Relaxed structures: Pt(001) on LiGaO2(010) (β-NaFeO2 structure)

The metal film is strained to fit the substrate, and the learned potential PET-MAD placed it. DFT then relaxed the substrate's upper half and the film's two nearest planes, with the rest of the film rigid.

The substrate's slab alone (32 Ga, 32 Li and 64 O atoms), relaxed in r2SCAN+rVV10:
128
Lattice="0 5.373 0 -19.9452 0 0 0 0 30.3205" pbc="T T F"
O -19.297 4.988 5.5
O -14.31 4.988 5.5
O -9.324 4.988 5.5
O -4.338 4.988 5.5
Li -17.474 4.929 5.558
Li -12.487 4.929 5.558
Li -7.501 4.929 5.558
Li -2.515 4.929 5.558
O -16.762 3.109 5.654
O -11.775 3.109 5.654
O -6.789 3.109 5.654
O -1.803 3.109 5.654
Ga -15.015 3.453 5.855
Ga -10.028 3.453 5.855
Ga -5.042 3.453 5.855
Ga -0.056 3.453 5.855
Li -19.885 0.525 7.061
Li -14.899 0.525 7.061
Li -9.912 0.525 7.061
Li -4.926 0.525 7.061
Ga -17.42 2.236 7.131
Ga -12.434 2.236 7.131
Ga -7.447 2.236 7.131
Ga -2.461 2.236 7.131
O -19.268 2.325 7.083
O -14.282 2.325 7.083
O -9.296 2.325 7.083
O -4.309 2.325 7.083
O -16.864 0.49 7.204
O -11.877 0.49 7.204
O -6.891 0.49 7.204
O -1.905 0.49 7.204
O -16.867 3.174 8.642
O -11.88 3.174 8.642
O -6.894 3.174 8.642
O -1.908 3.174 8.642
Ga -17.425 4.931 8.702
Ga -12.439 4.931 8.702
Ga -7.452 4.931 8.702
Ga -2.466 4.931 8.702
Li -19.894 3.132 8.771
Li -14.908 3.132 8.771
Li -9.921 3.132 8.771
Li -4.935 3.132 8.771
O -19.276 5.002 8.779
O -14.29 5.002 8.779
O -9.304 5.002 8.779
O -4.317 5.002 8.779
O -16.78 0.38 10.229
O -11.794 0.38 10.229
O -6.808 0.38 10.229
O -1.821 0.38 10.229
Ga -19.916 0.447 10.305
Ga -14.93 0.447 10.305
Ga -9.943 0.447 10.305
Ga -4.957 0.447 10.305
Li -17.402 2.248 10.294
Li -12.416 2.248 10.294
Li -7.429 2.248 10.294
Li -2.443 2.248 10.294
O -19.366 2.203 10.372
O -14.379 2.203 10.372
O -9.393 2.203 10.372
O -4.407 2.203 10.372
O -19.366 4.89 11.807
O -14.379 4.89 11.807
O -9.393 4.89 11.807
O -4.407 4.89 11.807
Ga -19.916 3.134 11.875
Ga -14.93 3.134 11.875
Ga -9.943 3.134 11.875
Ga -4.957 3.134 11.875
Li -17.402 4.934 11.886
Li -12.416 4.934 11.886
Li -7.429 4.934 11.886
Li -2.443 4.934 11.886
O -16.78 3.066 11.95
O -11.794 3.066 11.95
O -6.808 3.066 11.95
O -1.821 3.066 11.95
Li -19.894 0.445 13.408
Li -14.907 0.445 13.408
Li -9.921 0.445 13.408
Li -4.935 0.445 13.408
O -19.277 2.315 13.4
O -14.29 2.315 13.4
O -9.304 2.315 13.4
O -4.318 2.315 13.4
O -16.867 0.487 13.537
O -11.881 0.487 13.537
O -6.895 0.487 13.537
O -1.908 0.487 13.537
Ga -17.425 2.244 13.478
Ga -12.439 2.244 13.478
Ga -7.452 2.244 13.478
Ga -2.466 2.244 13.478
O -16.864 3.176 14.975
O -11.878 3.176 14.975
O -6.892 3.176 14.975
O -1.906 3.176 14.975
Ga -17.419 4.923 15.047
Ga -12.433 4.923 15.047
Ga -7.447 4.923 15.047
Ga -2.461 4.923 15.047
Li -19.885 3.211 15.119
Li -14.899 3.211 15.119
Li -9.912 3.211 15.119
Li -4.926 3.211 15.119
O -19.269 5.012 15.095
O -14.282 5.012 15.095
O -9.296 5.012 15.095
O -4.31 5.012 15.095
Ga -15.014 0.766 16.323
Ga -10.028 0.766 16.323
Ga -5.042 0.766 16.323
Ga -0.056 0.766 16.323
O -16.762 0.422 16.523
O -11.776 0.422 16.523
O -6.79 0.422 16.523
O -1.803 0.422 16.523
Li -17.474 2.242 16.62
Li -12.488 2.242 16.62
Li -7.502 2.242 16.62
Li -2.515 2.242 16.62
O -19.298 2.301 16.679
O -14.312 2.301 16.679
O -9.326 2.301 16.679
O -4.339 2.301 16.679

The strained film alone (56 Pt atoms), relaxed in r2SCAN+rVV10:
56
Lattice="0 5.373 0 -19.9452 0 0 0 0 30.3205" pbc="T T F"
Pt -18.827 1.911 18.998
Pt -15.978 1.911 18.998
Pt -13.128 1.911 18.998
Pt -10.279 1.911 18.998
Pt -7.43 1.911 18.998
Pt -4.58 1.911 18.998
Pt -1.731 1.911 18.998
Pt -18.827 4.598 18.998
Pt -15.978 4.598 18.998
Pt -13.128 4.598 18.998
Pt -10.279 4.598 18.998
Pt -7.43 4.598 18.998
Pt -4.58 4.598 18.998
Pt -1.731 4.598 18.998
Pt -17.401 0.57 20.917
Pt -14.552 0.57 20.917
Pt -11.703 0.57 20.917
Pt -8.853 0.57 20.917
Pt -6.004 0.57 20.917
Pt -3.155 0.57 20.917
Pt -0.305 0.57 20.917
Pt -17.401 3.257 20.917
Pt -14.552 3.257 20.917
Pt -11.703 3.257 20.917
Pt -8.853 3.257 20.917
Pt -6.004 3.257 20.917
Pt -3.155 3.257 20.917
Pt -0.305 3.257 20.917
Pt -18.824 1.916 22.86
Pt -15.975 1.916 22.86
Pt -13.125 1.916 22.86
Pt -10.276 1.916 22.86
Pt -7.427 1.916 22.86
Pt -4.577 1.916 22.86
Pt -1.728 1.916 22.86
Pt -18.824 4.603 22.86
Pt -15.975 4.603 22.86
Pt -13.125 4.603 22.86
Pt -10.276 4.603 22.86
Pt -7.427 4.603 22.86
Pt -4.577 4.603 22.86
Pt -1.728 4.603 22.86
Pt -17.399 0.573 24.823
Pt -14.55 0.573 24.823
Pt -11.701 0.573 24.823
Pt -8.851 0.573 24.823
Pt -6.002 0.573 24.823
Pt -3.153 0.573 24.823
Pt -0.303 0.573 24.823
Pt -17.399 3.26 24.823
Pt -14.55 3.26 24.823
Pt -11.701 3.26 24.823
Pt -8.851 3.26 24.823
Pt -6.002 3.26 24.823
Pt -3.153 3.26 24.823
Pt -0.303 3.26 24.823
